Relaxed structures from a DFT study of Al(N(CH3)2)(CH3)2 adsorbed on Al-terminated Al3Ti(110)

They can include metastable forms and reference structures, such as a clean host or a free molecule. Learned potentials proposed many of the starting structures, and made any amorphous part.

A slab (Al67C4H12NTi18), relaxed in rev-vdW-DF2 with the first 48 atoms held:
102
Lattice="10.842 0 0 -2.7105 12.9145 0 0 0 25" pbc="T T F"
Al 1.355 2.152 6
Al 4.066 2.152 6
Al 6.776 2.152 6
Al 9.487 2.152 6
Al -1.355 6.457 6
Al 1.355 6.457 6
Al 4.066 6.457 6
Al 6.776 6.457 6
Al -1.355 10.762 6
Al 1.355 10.762 6
Al 4.066 10.762 6
Al 6.776 10.762 6
Al 0 0 7.355
Ti 2.711 0 7.355
Al 5.421 0 7.355
Ti 8.132 0 7.355
Ti 0 4.305 7.355
Al 2.71 4.305 7.355
Ti 5.421 4.305 7.355
Al 8.132 4.305 7.355
Al 0 8.61 7.355
Ti 2.711 8.61 7.355
Al 5.421 8.61 7.355
Ti 8.131 8.61 7.355
Al 1.355 2.152 8.71
Al 4.066 2.152 8.71
Al 6.776 2.152 8.71
Al 9.487 2.152 8.71
Al -1.355 6.457 8.71
Al 1.355 6.457 8.71
Al 4.066 6.457 8.71
Al 6.776 6.457 8.71
Al -1.355 10.762 8.71
Al 1.355 10.762 8.71
Al 4.066 10.762 8.71
Al 6.776 10.762 8.71
Ti 0 0 10.066
Al 2.711 0 10.066
Ti 5.421 0 10.066
Al 8.132 0 10.066
Al 0 4.305 10.066
Ti 2.71 4.305 10.066
Al 5.421 4.305 10.066
Ti 8.132 4.305 10.066
Ti 0 8.61 10.066
Al 2.711 8.61 10.066
Ti 5.421 8.61 10.066
Al 8.131 8.61 10.066
Al 1.355 2.155 11.407
Al 4.064 2.153 11.366
Al 9.486 2.153 11.367
Al 9.478 6.445 11.405
Al 1.348 6.458 11.412
Al 4.06 6.462 11.41
Al 6.766 6.458 11.404
Al -1.349 10.755 11.402
Al 1.363 10.761 11.378
Al 6.781 10.765 11.37
Al 6.78 2.152 11.498
Al 4.075 10.765 11.451
Ti 8.174 -0.001 12.794
Ti -0.002 4.299 12.778
Ti 5.399 4.307 12.759
Ti 2.694 8.615 12.788
Ti 8.127 8.596 12.776
Ti 0.012 12.907 12.768
Al 0.044 -0.001 12.905
Al -0.015 8.583 12.95
Al 2.701 4.321 12.959
Al 8.116 4.252 12.965
Al 5.402 8.635 12.995
Al 2.734 12.912 12.979
Al 9.541 2.136 13.978
Al 4.045 2.152 13.987
Al 1.315 10.73 13.999
Al 6.836 10.736 13.963
Al 1.37 2.147 14.058
Al 6.762 6.428 14.055
Al 9.475 6.445 14.058
Al 1.349 6.456 14.068
Al 4.06 6.458 14.065
Al -1.347 10.756 14.056
Al 4.007 10.751 14.224
Al 6.781 2.165 14.37
Al 5.581 12.727 15.497
N 4.248 11.352 16.114
H 2.569 12.655 16.163
C 6.785 2.592 16.354
H 6.228 3.538 16.454
H 5.781 9.925 16.516
H 7.794 2.75 16.765
C 3.044 11.879 16.782
H 9.988 1.172 16.959
H 6.274 1.845 16.983
C 4.858 10.317 16.977
H 2.303 11.075 16.954
C 9.341 0.293 17.109
H 4.164 9.468 17.115
H 7.287 12.371 17.404
H 3.303 12.319 17.762
H 8.68 0.513 17.964
H 5.113 10.73 17.967

A slab (Al67C4H12NTi18), relaxed in rev-vdW-DF2 with the first 48 atoms held:
102
Lattice="10.842 0 0 -2.7105 12.9145 0 0 0 25" pbc="T T F"
Al 1.355 2.152 6
Al 4.066 2.152 6
Al 6.776 2.152 6
Al 9.487 2.152 6
Al -1.355 6.457 6
Al 1.355 6.457 6
Al 4.066 6.457 6
Al 6.776 6.457 6
Al -1.355 10.762 6
Al 1.355 10.762 6
Al 4.066 10.762 6
Al 6.776 10.762 6
Al 0 0 7.355
Ti 2.711 0 7.355
Al 5.421 0 7.355
Ti 8.132 0 7.355
Ti 0 4.305 7.355
Al 2.71 4.305 7.355
Ti 5.421 4.305 7.355
Al 8.132 4.305 7.355
Al 0 8.61 7.355
Ti 2.711 8.61 7.355
Al 5.421 8.61 7.355
Ti 8.131 8.61 7.355
Al 1.355 2.152 8.71
Al 4.066 2.152 8.71
Al 6.776 2.152 8.71
Al 9.487 2.152 8.71
Al -1.355 6.457 8.71
Al 1.355 6.457 8.71
Al 4.066 6.457 8.71
Al 6.776 6.457 8.71
Al -1.355 10.762 8.71
Al 1.355 10.762 8.71
Al 4.066 10.762 8.71
Al 6.776 10.762 8.71
Ti 0 0 10.066
Al 2.711 0 10.066
Ti 5.421 0 10.066
Al 8.132 0 10.066
Al 0 4.305 10.066
Ti 2.71 4.305 10.066
Al 5.421 4.305 10.066
Ti 8.132 4.305 10.066
Ti 0 8.61 10.066
Al 2.711 8.61 10.066
Ti 5.421 8.61 10.066
Al 8.131 8.61 10.066
Al 1.357 2.15 11.399
Al 4.066 2.151 11.4
Al 6.776 2.154 11.411
Al 9.489 2.156 11.405
Al 4.062 6.449 11.408
Al -1.356 6.461 11.409
Al 1.354 6.46 11.41
Al 6.779 6.452 11.41
Al -1.355 10.77 11.43
Al 1.357 10.773 11.417
Al 4.069 10.76 11.358
Al 6.777 10.759 11.367
Ti 8.135 0.001 12.762
Ti 0.001 4.309 12.788
Ti 5.423 4.299 12.79
Ti 2.719 8.618 12.766
Ti 8.121 8.614 12.771
Ti 0.008 12.899 12.818
Al 5.419 8.565 12.934
Al 2.726 12.9 12.937
Al 8.127 12.889 12.935
Al 2.711 4.301 12.981
Al 8.134 4.31 12.969
Al -0.004 8.694 13.026
Al 1.353 2.126 14.032
Al 4.078 2.133 14.033
Al 4.113 10.748 13.963
Al 6.737 10.733 13.977
Al 6.782 2.148 14.064
Al 9.49 2.153 14.056
Al -1.354 6.478 14.057
Al 1.357 6.477 14.059
Al 4.059 6.462 14.065
Al 6.781 6.462 14.066
Al -1.439 10.779 14.192
Al 1.44 10.762 14.166
Al 0.177 12.418 15.738
N -1.348 11.193 16.144
H -2.654 12.875 16.115
H 2.02 9.944 16.339
C 1.751 11.013 16.363
H -0.361 9.346 16.54
H 2.685 11.587 16.476
H 7.431 11.364 16.691
C -2.477 11.96 16.702
H 8.752 9.373 16.952
C -1.162 9.973 16.955
H 4.043 1.374 17.113
H 2.288 1.616 17.137
C 3.076 0.846 17.183
H 1.193 11.117 17.312
H -2.269 12.249 17.748
H -0.915 10.222 18.003
H 3.032 0.38 18.184

A slab (Al67C4H12NTi18), relaxed in rev-vdW-DF2 with the first 48 atoms held:
102
Lattice="10.842 0 0 -2.7105 12.9145 0 0 0 25" pbc="T T F"
Al 1.355 2.152 6
Al 4.066 2.152 6
Al 6.776 2.152 6
Al 9.487 2.152 6
Al -1.355 6.457 6
Al 1.355 6.457 6
Al 4.066 6.457 6
Al 6.776 6.457 6
Al -1.355 10.762 6
Al 1.355 10.762 6
Al 4.066 10.762 6
Al 6.776 10.762 6
Al 0 0 7.355
Ti 2.711 0 7.355
Al 5.421 0 7.355
Ti 8.132 0 7.355
Ti 0 4.305 7.355
Al 2.71 4.305 7.355
Ti 5.421 4.305 7.355
Al 8.132 4.305 7.355
Al 0 8.61 7.355
Ti 2.711 8.61 7.355
Al 5.421 8.61 7.355
Ti 8.131 8.61 7.355
Al 1.355 2.152 8.71
Al 4.066 2.152 8.71
Al 6.776 2.152 8.71
Al 9.487 2.152 8.71
Al -1.355 6.457 8.71
Al 1.355 6.457 8.71
Al 4.066 6.457 8.71
Al 6.776 6.457 8.71
Al -1.355 10.762 8.71
Al 1.355 10.762 8.71
Al 4.066 10.762 8.71
Al 6.776 10.762 8.71
Ti 0 0 10.066
Al 2.711 0 10.066
Ti 5.421 0 10.066
Al 8.132 0 10.066
Al 0 4.305 10.066
Ti 2.71 4.305 10.066
Al 5.421 4.305 10.066
Ti 8.132 4.305 10.066
Ti 0 8.61 10.066
Al 2.711 8.61 10.066
Ti 5.421 8.61 10.066
Al 8.131 8.61 10.066
Al 9.49 2.148 11.41
Al 1.36 2.153 11.41
Al 4.067 2.155 11.396
Al 6.777 2.152 11.399
Al 6.775 6.448 11.378
Al -1.355 6.459 11.388
Al 1.355 6.459 11.371
Al 4.069 6.452 11.447
Al -1.36 10.766 11.409
Al 1.354 10.766 11.409
Al 4.063 10.76 11.411
Al 6.773 10.759 11.409
Ti 2.709 0.005 12.786
Ti 0.004 4.305 12.769
Ti 5.437 4.316 12.81
Ti 2.696 8.605 12.775
Ti 8.126 8.601 12.776
Ti 5.421 12.91 12.786
Al 8.154 4.293 12.933
Al -0.013 8.637 12.943
Al 5.42 0.001 12.979
Al 2.716 4.34 12.972
Al 5.405 8.559 13.001
Al 8.13 12.912 12.967
Al 4.064 2.173 14.032
Al 6.786 2.164 14.036
Al 6.821 6.427 14.006
Al -1.345 6.46 14.022
Al 1.311 6.484 13.989
Al 1.357 2.155 14.06
Al 9.491 2.151 14.068
Al 4.058 10.744 14.062
Al -1.363 10.76 14.066
Al 1.355 10.757 14.064
Al 6.77 10.753 14.059
Al 4.014 6.457 14.235
Al 5.603 4.85 16.016
N 4.135 6.189 16.201
H 2.619 4.701 16.321
H 5.399 7.888 16.438
H 7.559 6.703 16.647
H 8.127 5.02 16.652
H 4.206 2.72 16.789
C 2.925 5.627 16.83
C 7.252 5.665 16.843
H 2.084 6.346 16.778
H 3.685 8.172 16.841
C 4.508 7.438 16.901
H 5.947 2.485 17.029
C 5.138 3.234 17.079
H 3.108 5.396 17.894
H 7.033 5.605 17.928
H 4.729 7.242 17.965
H 5.033 3.518 18.143

A slab (Al67C4H12NTi18), relaxed in rev-vdW-DF2 with the first 48 atoms held:
102
Lattice="10.842 0 0 -2.7105 12.9145 0 0 0 25" pbc="T T F"
Al 1.355 2.152 6
Al 4.066 2.152 6
Al 6.776 2.152 6
Al 9.487 2.152 6
Al -1.355 6.457 6
Al 1.355 6.457 6
Al 4.066 6.457 6
Al 6.776 6.457 6
Al -1.355 10.762 6
Al 1.355 10.762 6
Al 4.066 10.762 6
Al 6.776 10.762 6
Al 0 0 7.355
Ti 2.711 0 7.355
Al 5.421 0 7.355
Ti 8.132 0 7.355
Ti 0 4.305 7.355
Al 2.71 4.305 7.355
Ti 5.421 4.305 7.355
Al 8.132 4.305 7.355
Al 0 8.61 7.355
Ti 2.711 8.61 7.355
Al 5.421 8.61 7.355
Ti 8.131 8.61 7.355
Al 1.355 2.152 8.71
Al 4.066 2.152 8.71
Al 6.776 2.152 8.71
Al 9.487 2.152 8.71
Al -1.355 6.457 8.71
Al 1.355 6.457 8.71
Al 4.066 6.457 8.71
Al 6.776 6.457 8.71
Al -1.355 10.762 8.71
Al 1.355 10.762 8.71
Al 4.066 10.762 8.71
Al 6.776 10.762 8.71
Ti 0 0 10.066
Al 2.711 0 10.066
Ti 5.421 0 10.066
Al 8.132 0 10.066
Al 0 4.305 10.066
Ti 2.71 4.305 10.066
Al 5.421 4.305 10.066
Ti 8.132 4.305 10.066
Ti 0 8.61 10.066
Al 2.711 8.61 10.066
Ti 5.421 8.61 10.066
Al 8.131 8.61 10.066
Al 1.356 2.148 11.409
Al 9.488 2.15 11.41
Al 4.063 2.158 11.41
Al 6.78 2.16 11.408
Al -1.357 6.46 11.398
Al 1.353 6.454 11.405
Al 4.066 6.455 11.411
Al 6.777 6.458 11.399
Al -1.355 10.754 11.43
Al 1.355 10.765 11.367
Al 4.062 10.764 11.358
Al 6.774 10.751 11.417
Ti -0.001 4.3 12.788
Ti 5.419 4.31 12.79
Ti 2.707 8.609 12.762
Ti 8.123 8.625 12.817
Ti 0.011 12.909 12.772
Ti 5.414 12.906 12.766
Al 5.424 0.044 12.934
Al 0.005 8.635 12.933
Al 5.407 8.624 12.937
Al 2.709 4.299 12.968
Al 8.132 4.308 12.981
Al 8.137 12.83 13.028
Al -1.352 6.483 14.031
Al 6.765 6.475 14.032
Al 1.396 10.79 13.978
Al 4.02 10.776 13.964
Al 1.355 2.132 14.057
Al 4.062 2.147 14.066
Al 6.784 2.147 14.065
Al 9.486 2.132 14.059
Al 1.353 6.456 14.056
Al 4.061 6.461 14.064
Al -1.271 10.741 14.194
Al 6.694 10.764 14.165
Al 7.951 9.103 15.736
H -0.067 8.623 16.104
N -1.358 10.316 16.144
H 6.121 11.587 16.335
C 6.386 10.517 16.363
H 5.449 9.947 16.477
H -2.33 12.169 16.551
C -0.234 9.537 16.695
H 0.704 10.126 16.682
C -1.533 11.532 16.962
H -0.6 12.124 16.962
H 8.535 6.984 17.129
H 6.782 7.231 17.102
C 7.749 7.756 17.176
H 6.943 10.412 17.312
H -0.44 9.247 17.741
H -1.782 11.279 18.009
H 7.792 8.217 18.179
